Relaxed point defects in Sc2O3 (Ia-3)

Each is one defect in a periodic cell, named by the atoms that it adds and removes. Nearby atoms may have rearranged, and its site needn't be the most stable one. Unless it was free, the lattice is the bulk crystal's, which may come from another functional.

Nb in place of one Sc atom (NbO48Sc31, charge +2), loosely relaxed in r2SCAN:
80
Lattice="0 0 -9.8356 0 9.8356 0 9.8356 0 0" pbc="T T T"
Sc 2.484 2.832 -9.807
O 8.495 8.59 -8.998
O 3.538 1.296 -8.899
O 6.317 3.628 -8.901
O 1.387 6.24 -8.892
O 8.994 1.34 -8.591
O 5.853 6.316 -8.558
O 6.237 0.945 -8.451
O 0.937 3.539 -8.542
O 3.942 8.445 -8.549
O 1.247 8.995 -8.497
O 3.628 3.981 -8.442
O 8.545 5.892 -8.445
Sc 4.927 2.469 -7.72
Sc 9.834 7.338 -7.71
Sc 2.829 0.032 -7.351
Sc 2.114 4.928 -7.369
Sc 7.027 4.929 -7.372
Sc 7.706 0 -7.341
Sc 0.029 2.487 -7.006
Sc 4.903 7.368 -7.032
O 1.294 0.938 -6.298
O 8.553 3.983 -6.317
O 3.622 5.863 -6.306
O 6.203 8.897 -6.321
O 3.98 1.396 -6.206
O 5.861 3.531 -6.213
O 0.936 6.318 -6.207
O 8.889 8.449 -6.242
O 8.442 1.287 -5.894
O 1.395 3.63 -5.855
O 6.303 6.212 -5.866
O 3.518 8.555 -5.858
Sc 4.917 0 -4.92
Sc 9.834 -0.001 -4.917
Sc 2.466 2.117 -4.907
Sc 7.367 2.805 -4.933
Sc -0.001 4.917 -4.919
Sc 4.917 4.918 -4.921
Sc 2.466 7.028 -4.908
Sc 7.366 7.719 -4.932
O 6.315 1.279 -3.984
O 3.532 3.624 -3.975
O 8.438 6.206 -3.986
O 1.392 8.545 -3.946
O 0.944 1.388 -3.597
O 8.896 3.517 -3.633
O 3.972 6.303 -3.625
O 5.852 8.439 -3.633
O 3.63 0.938 -3.521
O 6.212 3.973 -3.534
O 1.28 5.854 -3.522
O 8.538 8.896 -3.542
Sc 4.931 2.466 -2.81
Sc 9.802 7.349 -2.833
Sc 2.125 -0.001 -2.503
Sc 2.803 4.904 -2.47
Sc 7.72 4.908 -2.47
Sc 7.003 9.802 -2.489
Sc 9.833 2.498 -2.13
Sc 4.907 7.367 -2.119
O 1.286 3.944 -1.395
O 6.204 5.852 -1.397
O 3.595 8.891 -1.391
O 8.586 0.838 -1.345
O 5.89 1.391 -1.292
O 3.981 3.519 -1.284
O 8.897 6.297 -1.297
O 0.841 8.494 -1.25
O 8.447 3.595 -0.948
O 3.516 6.204 -0.941
O 6.295 8.539 -0.941
O 1.342 1.248 -0.843
Nb 0 0.003 -0.006
Sc 4.917 -0.001 -0.003
Sc 7.337 2.126 -0.004
Sc 4.917 4.917 -0.001
Sc 9.834 4.918 -0.001
Sc 7.35 7.004 -0.034
Sc 2.498 7.708 -0.003

Nb in place of one Sc atom (NbO48Sc31, atomic moments summing to 1.8 μB), loosely relaxed in r2SCAN:
80
Lattice="0 0 -9.8356 0 9.8356 0 9.8356 0 0" pbc="T T T"
Nb 0.003 0.004 -9.834
Sc 7.378 7.035 -9.83
O 3.521 1.289 -8.904
O 6.306 3.627 -8.899
O 1.392 6.2 -8.9
O 8.395 8.541 -8.821
O 0.936 3.517 -8.554
O 8.854 1.4 -8.527
O 3.623 3.975 -8.451
O 5.851 6.308 -8.547
O 3.974 8.442 -8.548
O 6.187 0.942 -8.443
O 8.54 5.843 -8.446
O 1.285 8.856 -8.404
Sc 4.911 2.46 -7.728
Sc 9.818 7.358 -7.72
Sc 2.808 0.006 -7.382
Sc 2.104 4.916 -7.385
Sc 7.022 4.916 -7.379
Sc 7.686 0.006 -7.349
Sc 0.003 2.462 -7.028
Sc 4.91 7.372 -7.029
O 1.286 0.936 -6.317
O 8.544 3.98 -6.311
O 3.625 5.852 -6.315
O 6.19 8.887 -6.302
O 3.976 1.393 -6.21
O 5.854 3.524 -6.208
O 0.935 6.306 -6.207
O 8.887 8.443 -6.195
O 8.443 1.291 -5.854
O 1.393 3.629 -5.862
O 6.307 6.205 -5.859
O 3.522 8.547 -5.859
Sc -0.001 0 -4.919
Sc 4.917 0.001 -4.92
Sc 2.459 2.113 -4.924
Sc 7.376 2.811 -4.919
Sc -0.001 4.917 -4.919
Sc 4.917 4.918 -4.921
Sc 2.458 7.023 -4.923
Sc 7.373 7.722 -4.916
O 6.313 1.288 -3.981
O 3.526 3.63 -3.982
O 8.441 6.206 -3.978
O 1.39 8.542 -3.988
O 0.944 1.393 -3.646
O 8.898 3.528 -3.634
O 3.979 6.311 -3.632
O 5.857 8.443 -3.629
O 3.642 0.947 -3.539
O 6.208 3.982 -3.527
O 1.29 5.857 -3.529
O 8.547 8.898 -3.524
Sc 4.923 2.461 -2.812
Sc 9.829 7.373 -2.811
Sc 2.81 4.917 -2.463
Sc 7.728 4.919 -2.456
Sc 2.145 9.829 -2.494
Sc 7.027 9.83 -2.459
Sc 0.014 2.476 -2.121
Sc 4.923 7.374 -2.112
O 8.55 0.975 -1.431
O 1.292 3.992 -1.395
O 6.211 5.859 -1.389
O 3.643 8.891 -1.399
O 5.858 1.392 -1.291
O 3.983 3.528 -1.294
O 8.896 6.317 -1.286
O 0.977 8.439 -1.311
O 1.444 1.298 -1.024
O 8.439 3.633 -0.942
O 3.526 6.206 -0.942
O 6.311 8.548 -0.939
Sc 7.366 2.114 -0.002
Sc 2.455 2.803 -0.011
Sc 4.917 4.918 -0.002
Sc 9.834 4.916 -0.002
Sc 2.467 7.72 -0.002
Sc 4.915 9.834 -0.002

Nb in place of one Sc atom (NbO48Sc31, charge -2, atomic moments summing to 1.8 μB), loosely relaxed in r2SCAN:
80
Lattice="0 0 -9.8356 0 9.8356 0 9.8356 0 0" pbc="T T T"
Sc 7.378 7.051 -9.824
Sc 2.449 7.724 -9.827
Nb 0.178 0.18 -9.655
Sc 2.336 2.725 -9.718
O 3.645 1.311 -8.973
O 6.29 3.638 -8.904
O 1.385 6.192 -8.919
O 8.438 8.559 -8.856
O 3.986 8.468 -8.561
O 6.189 0.917 -8.452
O 8.709 1.526 -8.508
O 0.864 3.645 -8.527
O 8.515 5.853 -8.457
O 5.839 6.321 -8.548
O 3.606 3.971 -8.425
O 1.33 8.711 -8.314
Sc 4.925 2.453 -7.747
Sc 9.804 7.353 -7.712
Sc 2.724 0.12 -7.498
Sc 7.724 0.012 -7.389
Sc 2.087 4.925 -7.386
Sc 7.023 4.91 -7.376
Sc 0.123 2.335 -7.116
Sc 4.89 7.405 -7.031
O 8.537 4 -6.306
O 3.624 5.858 -6.315
O 6.202 8.896 -6.315
O 1.311 0.863 -6.191
O 3.97 1.413 -6.23
O 5.856 3.524 -6.212
O 0.933 6.29 -6.199
O 8.873 8.419 -6.185
O 8.47 1.276 -5.851
O 1.412 3.605 -5.867
O 6.298 6.209 -5.856
O 3.529 8.542 -5.842
Sc 4.903 0.002 -4.952
Sc 2.451 2.089 -4.91
Sc 7.406 2.806 -4.949
Sc 4.911 4.912 -4.927
Sc 9.833 4.885 -4.936
Sc 2.46 7.026 -4.929
Sc 7.37 7.719 -4.914
Sc 9.825 9.818 -4.9
O 6.321 1.29 -3.997
O 3.523 3.626 -3.981
O 8.447 6.202 -3.983
O 1.38 8.515 -3.984
O 0.917 1.386 -3.646
O 8.896 3.522 -3.636
O 3.98 6.299 -3.629
O 5.854 8.449 -3.637
O 3.638 0.934 -3.547
O 6.209 3.98 -3.539
O 1.291 5.841 -3.518
O 8.542 8.874 -3.504
Sc 4.91 2.46 -2.814
Sc 0.012 7.377 -2.786
Sc 7.051 0.014 -2.46
Sc 7.72 4.924 -2.469
Sc 2.123 9.806 -2.485
Sc 2.804 4.89 -2.433
Sc 0.01 2.451 -2.114
Sc 4.924 7.37 -2.119
O 8.558 0.982 -1.397
O 1.275 3.987 -1.369
O 6.2 5.855 -1.39
O 3.65 8.873 -1.42
O 5.85 1.38 -1.321
O 3.995 3.529 -1.297
O 8.873 6.333 -1.295
O 0.98 8.441 -1.279
O 1.52 1.329 -1.125
O 8.417 3.652 -0.965
O 6.333 8.542 -0.965
O 3.521 6.202 -0.943
Sc 7.351 2.126 -0.034
Sc 4.886 4.902 -0.002
Sc 9.817 4.937 -0.011
Sc 4.935 9.824 -0.019

Nb in place of one Sc atom (NbO48Sc31, charge -1, atomic moments summing to 2.6 μB), loosely relaxed in r2SCAN:
80
Lattice="0 0 -9.8356 0 9.8356 0 9.8356 0 0" pbc="T T T"
Nb 0.018 0.019 -9.819
Sc 7.382 7.032 -9.833
Sc 2.46 7.721 -9.818
O 3.524 1.29 -8.899
O 6.297 3.629 -8.903
O 1.393 6.182 -8.899
O 8.359 8.511 -8.807
O 8.786 1.491 -8.506
O 0.938 3.524 -8.549
O 5.852 6.304 -8.545
O 4.008 8.447 -8.543
O 6.18 0.938 -8.445
O 3.629 3.979 -8.444
O 8.536 5.826 -8.449
O 1.331 8.788 -8.347
Sc 4.913 2.455 -7.731
Sc 9.813 7.369 -7.723
Sc 7.72 0.019 -7.378
Sc 2.104 4.913 -7.384
Sc 7.02 4.907 -7.382
Sc 2.802 9.834 -7.387
Sc 9.831 2.452 -7.036
Sc 4.924 7.38 -7.024
O 1.287 0.939 -6.313
O 8.541 3.983 -6.304
O 3.629 5.853 -6.317
O 6.204 8.898 -6.304
O 3.978 1.395 -6.208
O 5.852 3.521 -6.206
O 0.934 6.298 -6.208
O 8.892 8.439 -6.187
O 1.394 3.629 -5.859
O 6.314 6.203 -5.856
O 3.532 8.543 -5.856
O 8.447 1.294 -5.829
Sc 4.917 0 -4.922
Sc 2.454 2.105 -4.923
Sc 7.379 2.811 -4.912
Sc 4.917 4.918 -4.921
Sc 9.835 4.916 -4.919
Sc 2.455 7.022 -4.931
Sc 7.379 7.729 -4.916
Sc 9.834 9.834 -4.919
O 6.304 1.291 -3.984
O 3.52 3.631 -3.985
O 8.44 6.205 -3.982
O 1.388 8.536 -4.011
O 0.938 1.395 -3.656
O 8.898 3.534 -3.633
O 3.981 6.313 -3.634
O 5.854 8.442 -3.633
O 3.63 0.936 -3.539
O 6.204 3.982 -3.524
O 1.293 5.853 -3.535
O 8.546 8.893 -3.524
Sc 4.909 2.455 -2.817
Sc 0.004 7.382 -2.805
Sc 7.032 0.004 -2.455
Sc 2.811 4.925 -2.458
Sc 7.728 4.923 -2.457
Sc 2.113 9.816 -2.469
Sc 0.017 2.461 -2.117
Sc 4.921 7.38 -2.11
O 8.51 1.031 -1.477
O 1.293 4.009 -1.391
O 6.203 5.856 -1.397
O 3.649 8.893 -1.399
O 5.825 1.387 -1.3
O 3.982 3.533 -1.296
O 8.894 6.314 -1.291
O 1.031 8.361 -1.327
O 1.49 1.332 -1.05
O 8.437 3.651 -0.946
O 3.533 6.205 -0.94
O 6.312 8.546 -0.944
Sc 7.369 2.115 -0.024
Sc 2.449 2.803 -0.006
Sc 4.916 4.918 -0.002
Sc 9.832 4.917 -0.002
Sc 4.916 9.834 -0.004

Nb in place of one Sc atom (NbO48Sc31, charge +1, atomic moments summing to 0.9 μB), loosely relaxed in r2SCAN:
80
Lattice="0 0 -9.8356 0 9.8356 0 9.8356 0 0" pbc="T T T"
O 6.313 3.629 -8.893
O 1.39 6.21 -8.895
O 8.455 8.547 -8.899
O 3.449 1.248 -8.835
O 8.894 1.393 -8.551
O 0.934 3.533 -8.551
O 3.982 8.416 -8.563
O 5.858 6.311 -8.549
O 6.193 0.94 -8.448
O 3.631 3.955 -8.446
O 8.544 5.861 -8.443
O 1.319 8.897 -8.441
Sc 4.94 2.475 -7.714
Sc 9.824 7.361 -7.726
Nb 2.817 -0.001 -7.378
Sc 7.729 0 -7.38
Sc 2.115 4.918 -7.38
Sc 7.031 4.918 -7.379
Sc 9.824 2.475 -7.034
Sc 4.939 7.36 -7.042
O 1.319 0.94 -6.318
O 8.544 3.977 -6.313
O 3.63 5.88 -6.313
O 6.193 8.894 -6.311
O 3.982 1.417 -6.194
O 5.857 3.527 -6.208
O 0.934 6.304 -6.208
O 8.894 8.443 -6.208
O 8.456 1.289 -5.86
O 1.39 3.626 -5.864
O 6.313 6.206 -5.864
O 3.45 8.588 -5.923
Sc 4.946 0.023 -4.907
Sc 2.457 2.132 -4.892
Sc 7.381 2.811 -4.917
Sc 4.921 4.924 -4.918
Sc 9.829 4.915 -4.917
Sc 2.433 7.006 -4.909
Sc 7.378 7.72 -4.92
Sc 9.821 9.829 -4.903
O 6.313 1.286 -3.984
O 3.529 3.637 -3.975
O 8.441 6.207 -3.98
O 1.398 8.544 -3.984
O 0.94 1.393 -3.633
O 8.895 3.524 -3.633
O 3.972 6.318 -3.637
O 5.851 8.452 -3.636
O 3.634 0.941 -3.53
O 6.206 3.977 -3.528
O 1.289 5.856 -3.53
O 8.547 8.898 -3.529
Sc 4.92 2.464 -2.806
Sc 9.83 7.373 -2.808
Sc 2.112 0.002 -2.462
Sc 7.03 0 -2.46
Sc 2.808 4.916 -2.462
Sc 7.724 4.919 -2.461
Sc 9.83 2.464 -2.115
Sc 4.919 7.372 -2.117
O 8.548 0.939 -1.394
O 1.288 3.98 -1.393
O 6.204 5.858 -1.394
O 3.632 8.896 -1.392
O 5.849 1.385 -1.286
O 3.973 3.517 -1.285
O 8.896 6.312 -1.29
O 0.94 8.445 -1.291
O 1.395 1.291 -0.939
O 8.441 3.629 -0.944
O 3.527 6.2 -0.949
O 6.311 8.55 -0.937
Sc 9.821 0.006 -0.018
Sc 7.379 2.115 -0.002
Sc 2.431 2.828 -0.014
Sc 4.921 4.913 -0.005
Sc 9.827 4.92 -0.004
Sc 7.383 7.023 -0.007
Sc 2.456 7.705 -0.029
Sc 4.944 9.814 -0.015

Nb in place of one Sc atom (NbO48Sc31, charge +2), relaxed in HSE06:
80
Lattice="0 0 -9.8356 0 9.8356 0 9.8356 0 0" pbc="T T T"
Sc 2.487 2.839 -9.8
O 8.499 8.59 -9.007
O 3.546 1.302 -8.899
O 6.317 3.626 -8.904
O 1.383 6.245 -8.892
O 9.005 1.334 -8.592
O 5.854 6.314 -8.555
O 6.244 0.946 -8.454
O 0.938 3.546 -8.536
O 8.54 5.894 -8.452
O 3.939 8.448 -8.544
O 1.243 9.005 -8.504
O 3.628 3.984 -8.441
Sc 4.93 2.471 -7.721
Sc 9.832 7.336 -7.716
Sc 2.837 0.037 -7.35
Sc 2.115 4.931 -7.367
Sc 7.024 4.929 -7.372
Sc 7.711 0.003 -7.339
Sc 0.036 2.489 -6.999
Sc 4.905 7.369 -7.028
O 1.3 0.939 -6.292
O 8.551 3.981 -6.316
O 3.621 5.864 -6.303
O 6.207 8.9 -6.321
O 3.983 1.396 -6.209
O 5.863 3.535 -6.216
O 0.933 6.318 -6.211
O 8.889 8.451 -6.248
O 8.448 1.293 -5.898
O 1.395 3.629 -5.854
O 6.299 6.213 -5.867
O 3.521 8.552 -5.858
Sc 4.917 0 -4.921
Sc 9.834 0 -4.919
Sc 2.47 2.116 -4.907
Sc 7.368 2.809 -4.932
Sc -0.001 4.917 -4.92
Sc 4.916 4.918 -4.921
Sc 2.466 7.025 -4.908
Sc 7.363 7.72 -4.934
O 6.312 1.283 -3.983
O 3.535 3.622 -3.974
O 8.438 6.206 -3.988
O 1.386 8.541 -3.944
O 0.945 1.385 -3.592
O 8.9 3.518 -3.629
O 3.971 6.299 -3.624
O 5.849 8.439 -3.631
O 3.625 0.934 -3.52
O 6.213 3.971 -3.538
O 1.282 5.855 -3.524
O 8.533 8.896 -3.549
Sc 4.929 2.466 -2.813
Sc 9.796 7.347 -2.841
Sc 2.808 4.905 -2.469
Sc 7.719 4.904 -2.474
Sc 2.12 9.833 -2.502
Sc 6.996 9.798 -2.491
Sc 0.002 2.499 -2.124
Sc 4.903 7.365 -2.118
O 1.293 3.94 -1.389
O 6.205 5.85 -1.398
O 3.588 8.89 -1.387
O 8.589 0.829 -1.338
O 5.893 1.387 -1.296
O 3.98 3.522 -1.285
O 8.895 6.289 -1.304
O 0.829 8.5 -1.247
O 8.45 3.59 -0.949
O 3.517 6.208 -0.937
O 6.288 8.534 -0.942
O 1.334 1.245 -0.831
Nb 9.833 0.001 -0.004
Sc 7.336 2.122 -0.005
Sc 4.917 4.918 -0.002
Sc 9.834 4.917 -0.002
Sc 7.346 6.997 -0.04
Sc 2.498 7.712 0
Sc 4.916 9.835 -0.003

Nb in place of one Sc atom (NbO48Sc31, charge +1, atomic moments summing to 0.9 μB), relaxed in HSE06:
80
Lattice="0 0 -9.8356 0 9.8356 0 9.8356 0 0" pbc="T T T"
Sc 2.467 2.818 -9.825
O 3.526 1.291 -8.903
O 6.306 3.628 -8.899
O 1.389 6.215 -8.895
O 8.469 8.572 -8.918
O 8.914 1.363 -8.575
O 0.934 3.526 -8.547
O 5.853 6.313 -8.549
O 3.958 8.445 -8.545
O 1.262 8.914 -8.474
O 6.214 0.942 -8.448
O 3.622 3.975 -8.45
O 8.542 5.876 -8.447
Sc 4.918 2.462 -7.726
Sc 9.834 7.348 -7.714
Sc 2.817 0.013 -7.369
Sc 7.71 0 -7.351
Sc 2.109 4.918 -7.376
Sc 7.022 4.925 -7.376
Sc 0.011 2.47 -7.02
Sc 4.908 7.371 -7.024
O 1.29 0.936 -6.311
O 8.545 3.981 -6.314
O 3.621 5.857 -6.307
O 6.205 8.896 -6.311
O 3.974 1.389 -6.215
O 5.856 3.531 -6.215
O 0.938 6.308 -6.209
O 8.892 8.446 -6.218
O 8.445 1.292 -5.879
O 1.388 3.622 -5.862
O 6.305 6.212 -5.861
O 3.522 8.547 -5.857
Sc -0.001 -0.001 -4.919
Sc 4.917 0 -4.92
Sc 2.461 2.111 -4.918
Sc 7.371 2.811 -4.929
Sc 4.917 4.918 -4.921
Sc 9.835 4.917 -4.92
Sc 2.462 7.023 -4.913
Sc 7.372 7.725 -4.922
O 6.312 1.288 -3.983
O 3.531 3.623 -3.98
O 8.445 6.212 -3.979
O 1.39 8.542 -3.961
O 0.941 1.391 -3.622
O 8.894 3.527 -3.632
O 3.976 6.304 -3.625
O 5.859 8.447 -3.626
O 3.629 0.939 -3.529
O 6.212 3.978 -3.533
O 1.289 5.855 -3.526
O 8.543 8.9 -3.529
Sc 4.926 2.463 -2.815
Sc 9.821 7.365 -2.822
Sc 2.123 0.001 -2.491
Sc 2.81 4.908 -2.466
Sc 7.725 4.917 -2.464
Sc 7.016 9.822 -2.471
Sc 9.834 2.488 -2.127
Sc 4.916 7.373 -2.114
O 8.571 0.92 -1.367
O 1.291 3.959 -1.392
O 6.211 5.859 -1.391
O 3.618 8.892 -1.393
O 5.875 1.39 -1.294
O 3.98 3.523 -1.291
O 8.9 6.31 -1.294
O 0.92 8.471 -1.266
O 1.362 1.262 -0.923
O 8.444 3.62 -0.946
O 3.526 6.206 -0.943
O 6.308 8.543 -0.937
Nb 9.833 -0.001 -0.002
Sc 7.347 2.124 -0.002
Sc 4.917 4.918 -0.002
Sc 9.833 4.917 -0.002
Sc 7.366 7.015 -0.016
Sc 2.487 7.71 -0.003
Sc 4.916 9.835 -0.003

Nb in place of one Sc atom (NbO48Sc31, atomic moments summing to 1.8 μB), relaxed in HSE06:
80
Lattice="0 0 -9.8356 0 9.8356 0 9.8356 0 0" pbc="T T T"
Sc 7.379 7.029 -9.833
O 3.522 1.29 -8.904
O 6.303 3.625 -8.9
O 1.389 6.205 -8.9
O 8.398 8.527 -8.822
O 0.933 3.522 -8.55
O 8.863 1.389 -8.534
O 3.622 3.977 -8.451
O 5.852 6.306 -8.545
O 3.971 8.444 -8.547
O 6.196 0.941 -8.446
O 8.539 5.842 -8.45
O 1.277 8.867 -8.423
Sc 4.91 2.458 -7.731
Sc 9.818 7.363 -7.721
Sc 2.808 0.004 -7.383
Sc 2.102 4.916 -7.383
Sc 7.019 4.916 -7.378
Sc 7.704 9.834 -7.357
Sc 0.002 2.459 -7.027
Sc 4.913 7.375 -7.024
O 1.288 0.937 -6.319
O 8.542 3.979 -6.31
O 3.623 5.855 -6.312
O 6.2 8.893 -6.302
O 3.974 1.387 -6.216
O 5.853 3.526 -6.212
O 0.935 6.304 -6.21
O 8.892 8.441 -6.191
O 8.446 1.294 -5.854
O 1.388 3.625 -5.864
O 6.306 6.209 -5.858
O 3.523 8.543 -5.861
Sc -0.001 0 -4.92
Sc 4.917 0 -4.92
Sc 2.457 2.108 -4.927
Sc 7.377 2.813 -4.92
Sc 4.917 4.918 -4.92
Sc 9.834 4.917 -4.92
Sc 2.456 7.021 -4.921
Sc 7.376 7.727 -4.913
O 6.31 1.291 -3.98
O 3.527 3.626 -3.983
O 8.446 6.21 -3.977
O 1.387 8.54 -3.987
O 0.94 1.394 -3.65
O 8.898 3.532 -3.63
O 3.98 6.309 -3.628
O 5.858 8.447 -3.625
O 3.633 0.942 -3.539
O 6.211 3.98 -3.529
O 1.291 5.857 -3.53
O 8.545 8.898 -3.521
Sc 4.92 2.46 -2.817
Sc 9.831 7.376 -2.813
Sc 2.128 0.001 -2.484
Sc 2.814 4.918 -2.462
Sc 7.732 4.919 -2.457
Sc 7.026 9.831 -2.458
Sc 0.015 2.472 -2.119
Sc 4.923 7.377 -2.108
O 8.556 0.968 -1.418
O 1.294 3.994 -1.39
O 6.212 5.858 -1.389
O 3.637 8.893 -1.395
O 5.863 1.391 -1.293
O 3.981 3.528 -1.296
O 8.899 6.314 -1.29
O 0.97 8.446 -1.306
O 1.436 1.308 -1.019
O 8.444 3.63 -0.941
O 3.53 6.21 -0.941
O 6.311 8.546 -0.937
Sc 4.916 -0.001 -0.002
Nb 9.834 0 -0.003
Sc 7.364 2.116 -0.001
Sc 2.454 2.807 -0.007
Sc 4.916 4.918 -0.002
Sc 9.834 4.918 -0.002
Sc 2.47 7.719 -0.004

Nb in place of one Sc atom (NbO48Sc31, charge -1, atomic moments summing to 2.5 μB), loosely relaxed in HSE06:
80
Lattice="0 0 -9.8356 0 9.8356 0 9.8356 0 0" pbc="T T T"
Nb 0.009 0.01 -9.827
Sc 7.383 7.034 -9.83
Sc 2.456 7.721 -9.829
O 3.518 1.288 -8.901
O 6.295 3.629 -8.903
O 1.389 6.183 -8.903
O 8.369 8.504 -8.801
O 8.785 1.477 -8.502
O 0.937 3.521 -8.547
O 8.54 5.831 -8.453
O 5.851 6.303 -8.543
O 4.006 8.448 -8.547
O 6.183 0.933 -8.446
O 3.623 3.979 -8.446
O 1.334 8.785 -8.362
Sc 4.911 2.45 -7.743
Sc 9.823 7.376 -7.722
Sc 7.721 0.01 -7.38
Sc 2.096 4.914 -7.386
Sc 7.021 4.912 -7.387
Sc 2.802 9.827 -7.391
Sc 9.83 2.447 -7.034
Sc 4.924 7.386 -7.025
O 1.289 0.935 -6.319
O 8.539 3.983 -6.308
O 3.625 5.857 -6.313
O 6.207 8.9 -6.299
O 3.977 1.39 -6.214
O 5.853 3.524 -6.214
O 0.933 6.296 -6.209
O 8.897 8.441 -6.187
O 1.39 3.625 -5.86
O 6.309 6.209 -5.856
O 3.531 8.538 -5.855
O 8.447 1.293 -5.832
Sc 2.449 2.096 -4.927
Sc 7.385 2.816 -4.915
Sc 4.916 4.917 -4.92
Sc 9.834 4.917 -4.921
Sc 2.448 7.021 -4.926
Sc 7.383 7.737 -4.915
Sc 4.916 9.835 -4.921
Sc 9.834 9.834 -4.923
O 6.302 1.298 -3.986
O 3.521 3.625 -3.984
O 8.444 6.21 -3.98
O 1.385 8.542 -4.006
O 0.933 1.389 -3.655
O 8.901 3.537 -3.63
O 3.98 6.311 -3.629
O 5.857 8.445 -3.627
O 3.626 0.935 -3.543
O 6.207 3.979 -3.528
O 1.294 5.851 -3.533
O 8.546 8.897 -3.52
Sc 4.907 2.451 -2.816
Sc 0.007 7.385 -2.804
Sc 7.032 0.009 -2.453
Sc 2.814 4.924 -2.452
Sc 7.734 4.921 -2.456
Sc 2.115 9.823 -2.461
Sc 0.011 2.457 -2.117
Sc 4.921 7.383 -2.1
O 8.504 1.038 -1.467
O 1.292 4.005 -1.389
O 6.21 5.857 -1.393
O 3.651 8.899 -1.394
O 5.83 1.388 -1.298
O 3.981 3.531 -1.298
O 8.893 6.315 -1.292
O 1.035 8.371 -1.333
O 1.476 1.336 -1.051
O 8.442 3.65 -0.94
O 3.537 6.207 -0.937
O 6.316 8.547 -0.942
Sc 4.917 0.001 -0.003
Sc 7.373 2.115 -0.013
Sc 2.448 2.802 -0.007
Sc -0.001 4.917 -0.003
Sc 4.915 4.917 -0.003

Nb in place of one Sc atom (NbO48Sc31, charge -2, atomic moments summing to 1.8 μB), relaxed in HSE06:
80
Lattice="0 0 -9.8356 0 9.8356 0 9.8356 0 0" pbc="T T T"
Sc 7.376 7.047 -9.824
Sc 2.452 7.724 -9.826
Nb 0.162 0.163 -9.674
Sc 2.331 2.72 -9.715
O 3.643 1.314 -8.976
O 6.287 3.634 -8.906
O 1.383 6.196 -8.919
O 8.431 8.554 -8.845
O 3.99 8.47 -8.561
O 6.195 0.919 -8.455
O 8.718 1.511 -8.505
O 0.862 3.644 -8.524
O 8.514 5.859 -8.459
O 5.838 6.316 -8.545
O 3.598 3.967 -8.43
O 1.332 8.719 -8.328
Sc 4.922 2.451 -7.753
Sc 9.807 7.364 -7.715
Sc 2.718 0.122 -7.506
Sc 7.723 0.012 -7.386
Sc 2.084 4.923 -7.386
Sc 7.02 4.912 -7.378
Sc 0.124 2.33 -7.12
Sc 4.89 7.407 -7.028
O 8.53 4.003 -6.302
O 3.62 5.858 -6.312
O 6.204 8.899 -6.311
O 1.314 0.861 -6.193
O 3.966 1.407 -6.239
O 5.857 3.526 -6.217
O 0.931 6.289 -6.204
O 8.877 8.426 -6.183
O 1.407 3.598 -5.871
O 6.296 6.214 -5.855
O 8.47 1.277 -5.848
O 3.533 8.533 -5.838
Sc 4.898 9.834 -4.952
Sc 2.451 2.084 -4.914
Sc 7.407 2.809 -4.947
Sc 4.91 4.911 -4.927
Sc 9.833 4.885 -4.938
Sc 2.459 7.022 -4.926
Sc 7.371 7.725 -4.914
Sc 9.827 9.823 -4.898
O 6.315 1.292 -3.999
O 3.525 3.621 -3.98
O 8.448 6.204 -3.982
O 1.379 8.516 -3.979
O 0.918 1.384 -3.641
O 8.898 3.526 -3.633
O 3.982 6.296 -3.624
O 5.854 8.45 -3.633
O 3.633 0.932 -3.549
O 6.212 3.983 -3.541
O 1.292 5.839 -3.522
O 8.54 8.875 -3.503
Sc 4.911 2.46 -2.816
Sc 0.013 7.377 -2.791
Sc 7.046 0.014 -2.461
Sc 7.724 4.924 -2.466
Sc 2.121 9.808 -2.474
Sc 2.808 4.89 -2.431
Sc 0.011 2.452 -2.113
Sc 4.923 7.372 -2.113
O 8.553 0.993 -1.405
O 1.276 3.991 -1.367
O 6.203 5.855 -1.388
O 3.653 8.877 -1.412
O 5.858 1.379 -1.322
O 4 3.534 -1.305
O 8.874 6.335 -1.297
O 0.992 8.432 -1.283
O 1.509 1.333 -1.118
O 8.425 3.655 -0.961
O 6.334 8.541 -0.963
O 3.526 6.204 -0.939
Sc 7.363 2.123 -0.03
Sc 4.885 4.9 -0.004
Sc 9.822 4.939 -0.01
Sc 4.938 9.828 -0.015
